Relaxed structures: Cmcm ZrSi(010) on F-43m ZnS(100)

2 cells of ZrSi(010) on 2 of ZnS(100), with [10-1] along [001]; the film is strained by +1.2% and +0.9% in the plane and −0.3% along its normal. The learned potential PET-MAD placed the film on the substrate, for up to three pairs of terminations. DFT then relaxed up to 6 Å on each side of the interface, with the rest of the substrate held and the rest of the film rigid, and the same atoms of each slab alone.

The interface (14 S, 12 Si, 14 Zn and 12 Zr atoms), relaxed in r2SCAN+rVV10:
52
Lattice="3.7975 3.7975 0 -3.7975 3.7975 0 0 0 46.08" pbc="T T F"
Zn 1.893 1.901 7.12
S -0.215 1.901 7.32
S 0.205 5.699 7.316
Zn -0.002 0.001 8.707
Zn -0.002 3.801 8.706
S -1.901 3.815 10.059
S 1.896 3.783 10.057
Zn -1.898 1.899 11.397
Zn 1.899 1.901 11.418
S 0 1.899 12.74
S 0 5.696 12.74
Zn 0 0 14.083
Zn 0 3.797 14.083
S -1.899 3.798 15.426
S 1.899 3.797 15.426
Zn -1.899 1.899 16.768
Zn 1.899 1.899 16.768
S 0 1.899 18.111
S 0 5.696 18.111
Zn 0.001 3.797 19.442
Zn -3.796 3.798 19.459
S -1.885 3.797 20.791
S 1.887 3.797 20.792
Zn -1.897 1.898 22.146
Zn -1.897 5.696 22.146
S 0.002 1.7 23.483
S 0.002 5.893 23.484
Zn 0.002 3.797 24.224
Si -1.913 3.797 25.946
Si 1.919 3.796 25.946
Zr 0.003 1.886 26.299
Zr 0.003 5.707 26.299
Zr -1.886 3.796 28.642
Zr 1.894 3.796 28.642
Si 0.004 1.893 29.162
Si 0.004 5.699 29.162
Si -3.793 3.796 30.785
Si 0.004 3.796 30.785
Zr -1.894 1.899 31.445
Zr -1.894 5.696 31.445
Zr -3.794 3.797 33.531
Zr 0.004 3.797 33.531
Si -1.894 1.897 34.193
Si -1.894 5.694 34.193
Si -1.895 3.795 35.755
Si 1.903 3.795 35.755
Zr 0.005 1.896 36.338
Zr 0.005 5.694 36.338
Zr -1.896 3.79 38.535
Zr 1.901 3.79 38.535
Si 0.003 1.891 39.027
Si 0.003 5.688 39.027

The strained slab of Cmcm ZrSi(010) alone (12 Si and 12 Zr atoms), relaxed in r2SCAN+rVV10:
24
Lattice="3.7975 3.7975 0 -3.7975 3.7975 0 0 0 26.88" pbc="T T F"
Si -1.89 3.794 6.849
Si 1.908 3.794 6.849
Zr 0.009 1.896 7.37
Zr 0.009 5.693 7.37
Zr -1.889 3.796 9.573
Zr 1.909 3.796 9.573
Si 0.01 1.897 10.152
Si 0.01 5.695 10.152
Si -3.787 3.796 11.737
Si 0.01 3.796 11.737
Zr -1.888 1.899 12.397
Zr -1.888 5.696 12.397
Zr -3.788 3.797 14.483
Zr 0.009 3.797 14.483
Si -1.888 1.897 15.145
Si -1.888 5.695 15.145
Si -1.889 3.796 16.707
Si 1.909 3.796 16.707
Zr 0.011 1.896 17.29
Zr 0.011 5.694 17.29
Zr -1.891 3.791 19.487
Zr 1.907 3.791 19.487
Si 0.009 1.891 19.979
Si 0.009 5.689 19.979

The interface (14 S, 12 Si, 14 Zn and 12 Zr atoms), relaxed in r2SCAN+rVV10:
52
Lattice="3.7975 3.7975 0 -3.7975 3.7975 0 0 0 46.08" pbc="T T F"
S -0.004 1.899 6.564
Zn -0.004 0.452 8.174
Zn -0.002 3.349 8.172
S -1.901 3.801 9.435
S 1.893 3.801 9.437
Zn -1.876 5.699 10.79
Zn 1.87 5.699 10.791
S -0.003 1.899 12.117
S -0.003 5.697 12.146
Zn 0 0 13.472
Zn 0 3.797 13.472
S -1.899 3.798 14.815
S 1.899 3.797 14.815
Zn -1.899 1.899 16.158
Zn 1.899 1.899 16.158
S 0 1.899 17.5
S 0 5.696 17.5
Zn 0 0 18.843
Zn 0 3.797 18.843
S -1.899 3.764 20.156
S 1.899 3.804 20.207
Zn -1.897 5.639 21.476
Zn -1.897 1.926 21.565
S 0.052 1.91 22.865
S -0.049 5.708 22.865
Zn 0.362 3.856 24.238
Zn 3.438 3.856 24.238
S -1.897 3.352 25.106
Si 1.901 4.232 26.185
Si -1.897 5.084 26.457
Zr -0.217 2.749 27.066
Zr 0.221 6.547 27.066
Zr 1.901 4.538 29.031
Zr -1.897 4.558 29.14
Si -0.009 2.653 29.767
Si 0.013 6.451 29.767
Si 0.002 0.75 31.316
Si 0.002 4.547 31.316
Zr -1.896 2.65 31.976
Zr 1.901 2.65 31.976
Zr 0.001 0.751 34.063
Zr 0.001 4.548 34.063
Si -1.896 2.648 34.724
Si 1.901 2.648 34.724
Si -1.897 4.547 36.286
Si 1.9 4.547 36.286
Zr 0.003 2.647 36.869
Zr 0.003 6.445 36.869
Zr -1.899 4.542 39.066
Zr 1.899 4.542 39.066
Si 0.001 2.642 39.558
Si 0.001 6.44 39.558
